Relaxed structures: R-3 MnTiO3(01-12) on Cmc21 Ge2ON2(100)

1 cell of MnTiO3(01-12) on 1 of Ge2ON2(100), with [2-1-10] along [001]; the film is strained by +3.3% and −0.1% in the plane and −1.1% along its normal. The learned potential PET-MAD placed the film on the substrate, for up to three pairs of terminations. DFT then relaxed up to 6 Å on each side of the interface, with the rest of the substrate held and the rest of the film rigid, and the same atoms of each slab alone.

The interface (16 Ge, 10 Mn, 16 N, 38 O and 10 Ti atoms), relaxed in r2SCAN+rVV10:
90
Lattice="5.1091 0 0 0 5.7468 0 0 0 50.4" pbc="T T F"
O 0.435 4.367 7.088
Ge 0.078 4.793 8.629
N 0.788 0.758 9.173
Ge 2.536 0.788 9.234
N 3.388 5.006 9.176
N 3.384 2.188 9.884
N 0.767 3.687 10.02
Ge 0.056 2.041 10.262
Ge 2.555 3.785 10.259
O 0.404 1.449 11.881
O 3.014 4.27 11.885
Ge 0.016 1.98 13.51
Ge 2.571 3.767 13.51
N 3.332 2.127 13.798
N 0.777 3.62 13.798
N 0.777 0.747 14.631
N 3.332 5 14.631
Ge 2.571 0.894 14.919
Ge 0.016 4.853 14.919
O 3.016 1.419 16.54
O 0.462 4.328 16.54
Ge 2.571 0.894 18.161
Ge 0.016 4.853 18.161
N 0.777 0.747 18.449
N 3.332 5 18.449
N 3.332 2.127 19.282
N 0.777 3.62 19.282
Ge 0.016 1.98 19.569
Ge 2.571 3.767 19.569
O 0.592 1.501 21.153
O 2.894 4.277 21.223
Ge 0.035 1.8 22.79
N 3.322 1.856 22.78
Ge 2.569 3.527 22.783
N 0.831 3.352 23.358
N 0.837 0.479 23.764
Ge 2.624 0.644 23.977
N 3.339 4.7 23.953
Ge 0.022 4.685 24.347
O 3.466 1.254 25.382
O 0.198 4.75 26.116
O 0.928 1.859 26.713
Ti 4.413 1.054 26.909
Mn 1.843 3.788 26.933
O 3.412 2.449 27.707
O 2.857 5.54 27.678
Ti 1.837 1.216 28.372
Mn 4.375 4.117 28.461
O 0.158 0.371 28.659
O 1.106 3.272 28.867
O 2.47 1.399 30.132
O 3.46 4.213 30.318
Mn 4.344 0.533 30.563
Ti 1.792 3.403 30.587
O 0.802 4.811 31.306
O 0.214 2.223 31.378
Mn 1.792 0.844 32.115
Ti 4.349 3.617 32.111
O 2.666 2.829 32.373
O 3.664 5.734 32.571
O 5.018 3.77 33.825
O 0.904 0.925 34.023
Ti 4.331 0.136 34.284
Mn 1.778 2.909 34.28
O 3.35 1.556 35.001
O 2.773 4.625 35.108
Ti 1.794 0.298 35.824
Mn 4.347 3.271 35.828
O 0.111 5.256 36.086
O 1.109 2.414 36.283
O 2.463 0.451 37.538
O 3.459 3.352 37.736
Ti 1.776 2.563 37.997
Mn 4.332 5.336 37.993
O 0.796 3.984 38.714
O 0.219 1.306 38.821
Ti 4.349 2.74 39.499
Mn 1.787 5.695 39.456
O 2.654 1.978 39.798
O 3.599 4.803 39.925
O 5.057 2.908 41.176
O 0.886 5.658 41.248
Mn 1.843 2.233 41.669
Ti 4.188 4.922 41.676
O 3.365 0.699 42.373
O 2.853 3.798 42.518
Ti 1.552 5.452 42.941
Mn 4.47 2.414 43.047
O 1.017 1.37 43.425
O 0.177 4.367 43.368

The strained slab of R-3 MnTiO3(01-12) alone (10 Mn, 30 O and 10 Ti atoms), relaxed in r2SCAN+rVV10:
50
Lattice="5.1091 0 0 0 5.7468 0 0 0 30.24" pbc="T T F"
O 5.053 4.838 6.621
O 0.836 1.83 6.731
Mn 1.643 3.836 6.987
Ti 4.545 0.765 7.164
O 3.296 2.361 7.541
O 2.737 5.53 7.741
Ti 1.907 1.308 8.412
Mn 4.27 3.937 8.439
O 0.14 0.552 8.858
O 1.086 3.283 8.947
O 2.51 1.437 10.18
O 3.469 4.208 10.355
Mn 4.338 0.531 10.682
Ti 1.785 3.429 10.654
O 0.806 4.834 11.391
O 0.224 2.242 11.462
Mn 1.787 0.858 12.171
Ti 4.344 3.632 12.167
O 2.661 2.843 12.429
O 3.659 0.001 12.626
O 5.012 3.784 13.881
O 0.899 0.939 14.079
Ti 4.326 0.15 14.34
Mn 1.773 2.923 14.336
O 3.345 1.571 15.057
O 2.768 4.64 15.164
Ti 1.789 0.313 15.88
Mn 4.342 3.286 15.884
O 0.106 5.271 16.142
O 1.104 2.429 16.339
O 2.458 0.465 17.594
O 3.454 3.367 17.792
Mn 4.327 5.351 18.049
Ti 1.771 2.578 18.053
O 0.79 3.998 18.77
O 0.214 1.321 18.877
Mn 1.782 5.709 19.512
Ti 4.344 2.754 19.555
O 2.648 1.992 19.854
O 3.594 4.818 19.981
O 5.051 2.922 21.232
O 0.881 5.673 21.305
Mn 1.838 2.247 21.725
Ti 4.183 4.937 21.732
O 3.36 0.713 22.429
O 2.848 3.812 22.574
Ti 1.547 5.467 22.997
Mn 4.465 2.429 23.103
O 0.172 4.381 23.424
O 1.012 1.384 23.481
